Relaxed structures: Fm-3m BaO(100) on P-3m1 Sm2O2S(01-11)

4 cells of BaO(100) on 2 of Sm2O2S(01-11), with [011] along [2-1-10]; the film is strained by −0.2% and −3.6% in the plane and +1.5% along its normal. The learned potential PET-MAD placed the film on the substrate, for up to three pairs of terminations. DFT then relaxed up to 6 Å on each side of the interface, with the rest of the substrate held and the rest of the film rigid, and the same atoms of each slab alone.

The interface (28 Ba, 52 O, 12 S and 24 Sm atoms), relaxed in r2SCAN+rVV10:
116
Lattice="3.8919 0 0 0 15.0358 0 0 0 50.4" pbc="T T F"
O 0 3.267 7.531
O 1.946 10.785 7.531
Sm 1.944 2.297 8.072
S 1.947 7.441 8.072
Sm 3.89 9.815 8.072
S 0.002 14.959 8.072
Sm 3.891 5.283 8.463
Sm 1.945 12.801 8.463
O 1.946 4.319 9.138
O 0 11.837 9.138
O 1.948 1.729 10.229
O 0.002 9.246 10.229
Sm 0 0.71 10.879
Sm 1.946 8.228 10.879
S 3.89 6.01 11.11
S 1.944 13.528 11.11
Sm 1.947 3.784 11.278
Sm 0.002 11.302 11.278
O 0.002 2.792 11.933
O 1.948 10.31 11.933
O 0 0.251 13.083
O 1.946 7.769 13.083
Sm 0 6.726 13.817
Sm 1.946 14.244 13.817
S 1.946 4.533 13.974
S 0 12.051 13.974
Sm 0 2.341 14.131
Sm 1.946 9.858 14.131
O 1.946 1.298 14.865
O 0 8.816 14.865
O 0 6.258 16.096
O 1.946 13.775 16.096
Sm 1.946 5.215 16.83
Sm 0 12.733 16.83
S 0 3.022 16.987
S 1.946 10.54 16.987
Sm 1.946 0.83 17.144
Sm 0 8.347 17.144
O 1.946 7.305 17.878
O 0 14.823 17.878
O 1.93 4.751 19.123
O 0.029 12.277 19.09
Sm 1.976 11.284 19.8
Sm 3.877 3.662 19.872
S 1.948 1.521 20.025
S 0.01 9.023 19.951
Sm 1.924 6.824 20.138
Sm 0.034 14.36 20.183
O 3.864 5.81 20.901
O 1.989 13.314 20.895
O 2.008 10.731 22.01
O 3.832 3.22 22.158
Sm 0.038 9.729 22.633
Sm 1.95 2.194 23.03
S 0.078 15.002 22.983
Sm 3.754 5.31 23.105
S 1.923 7.614 23.175
Sm 2.083 12.804 23.275
O 1.804 4.396 23.807
O 0.127 11.648 23.779
O 2.142 1.809 25.312
O 2.219 13.259 25.681
Ba 0.197 0.151 25.96
Ba 0.718 7.763 26.178
Ba 1.242 4.01 26.289
Ba 0.439 11.451 26.303
O 3.136 5.662 26.483
O 2.637 9.493 26.561
O 0.683 0.201 29.075
O 0.756 3.823 29.149
Ba 2.768 5.858 29.073
O 0.747 7.688 29.127
Ba 2.623 9.569 29.114
O 0.667 11.584 29.148
Ba 2.578 13.36 29.104
Ba 2.68 2.059 29.174
Ba 0.722 0.188 31.893
O 2.668 2.067 31.893
Ba 0.722 3.947 31.893
O 2.668 5.826 31.893
Ba 0.722 7.706 31.893
O 2.668 9.585 31.893
Ba 0.722 11.464 31.893
O 2.668 13.344 31.893
O 0.722 0.188 34.694
Ba 2.668 2.067 34.694
O 0.722 3.947 34.694
Ba 2.668 5.826 34.694
O 0.722 7.706 34.694
Ba 2.668 9.585 34.694
O 0.722 11.464 34.694
Ba 2.668 13.344 34.694
Ba 0.722 0.188 37.495
O 2.668 2.067 37.495
Ba 0.722 3.947 37.495
O 2.668 5.826 37.495
Ba 0.722 7.706 37.495
O 2.668 9.585 37.495
Ba 0.722 11.464 37.495
O 2.668 13.344 37.495
Ba 2.67 2.071 40.309
Ba 2.67 5.83 40.309
Ba 2.67 9.589 40.309
Ba 2.67 13.348 40.309
O 0.719 0.194 40.374
O 0.719 3.953 40.374
O 0.719 7.712 40.374
O 0.719 11.471 40.374
O 2.666 2.062 42.925
O 2.666 5.821 42.925
O 2.666 9.58 42.925
O 2.666 13.339 42.925
Ba 0.723 0.187 43.088
Ba 0.723 3.946 43.088
Ba 0.723 7.705 43.088
Ba 0.723 11.464 43.088

The strained slab of Fm-3m BaO(100) alone (28 Ba and 28 O atoms), relaxed in r2SCAN+rVV10:
56
Lattice="3.8919 0 0 0 15.0358 0 0 0 30.24" pbc="T T F"
Ba 0.367 0.101 6.735
Ba 0.367 3.86 6.735
Ba 0.367 7.619 6.735
Ba 0.367 11.378 6.735
O 2.312 1.979 6.89
O 2.312 5.738 6.89
O 2.312 9.497 6.89
O 2.312 13.256 6.89
O 0.367 0.102 9.414
O 0.367 3.861 9.414
O 0.367 7.62 9.414
O 0.367 11.379 9.414
Ba 2.313 1.98 9.508
Ba 2.313 5.739 9.508
Ba 2.313 9.498 9.508
Ba 2.313 13.257 9.508
Ba 0.368 0.101 12.319
O 2.314 1.98 12.319
Ba 0.368 3.86 12.319
O 2.314 5.739 12.319
Ba 0.368 7.619 12.319
O 2.314 9.498 12.319
Ba 0.368 11.378 12.319
O 2.314 13.257 12.319
O 0.368 0.101 15.12
Ba 2.314 1.98 15.12
O 0.368 3.86 15.12
Ba 2.314 5.739 15.12
O 0.368 7.619 15.12
Ba 2.314 9.498 15.12
O 0.368 11.378 15.12
Ba 2.314 13.257 15.12
Ba 0.368 0.101 17.92
O 2.314 1.98 17.92
Ba 0.368 3.86 17.92
O 2.314 5.739 17.92
Ba 0.368 7.619 17.92
O 2.314 9.498 17.92
Ba 0.368 11.378 17.92
O 2.314 13.257 17.92
Ba 2.315 1.984 20.735
Ba 2.315 5.743 20.735
Ba 2.315 9.502 20.735
Ba 2.315 13.261 20.735
O 0.364 0.107 20.8
O 0.364 3.866 20.8
O 0.364 7.625 20.8
O 0.364 11.384 20.8
O 2.312 1.975 23.351
O 2.312 5.734 23.351
O 2.312 9.493 23.351
O 2.312 13.252 23.351
Ba 0.368 0.1 23.514
Ba 0.368 3.859 23.514
Ba 0.368 7.618 23.514
Ba 0.368 11.377 23.514
